Relaxed crystal structures

TlGa(BO3)2 (R-3), relaxed in r2SCAN:
{"group": "R-3", "cell": {"a": 4.766, "c": 15.172}, "sites": [["Tl", "3a", 0, 0, 0], ["Ga", "3b", 0, 0, 0.5], ["B", "6c", 0, 0, 0.2417], ["O", "18f", 0.2708, -0.0327, 0.2433]]}

TlGa(BO3)2 (P312), relaxed in r2SCAN:
{"group": "P312", "cell": {"a": 4.716, "c": 5.255}, "sites": [["Ga", "1c", "1/3", "2/3", 0], ["Tl", "1f", "2/3", "1/3", 0.5], ["B", "2g", 0, 0, 0.2314], ["O", "6l", 0.2759, -0.0297, 0.2324]]}

HgGe(BO3)2 (R-3), relaxed in r2SCAN:
{"group": "R-3", "cell": {"a": 4.733, "c": 15.531}, "sites": [["Hg", "3a", 0, 0, 0], ["Ge", "3b", 0, 0, 0.5], ["B", "6c", 0, 0, 0.2342], ["O", "18f", 0.2622, -0.0499, 0.2373]]}
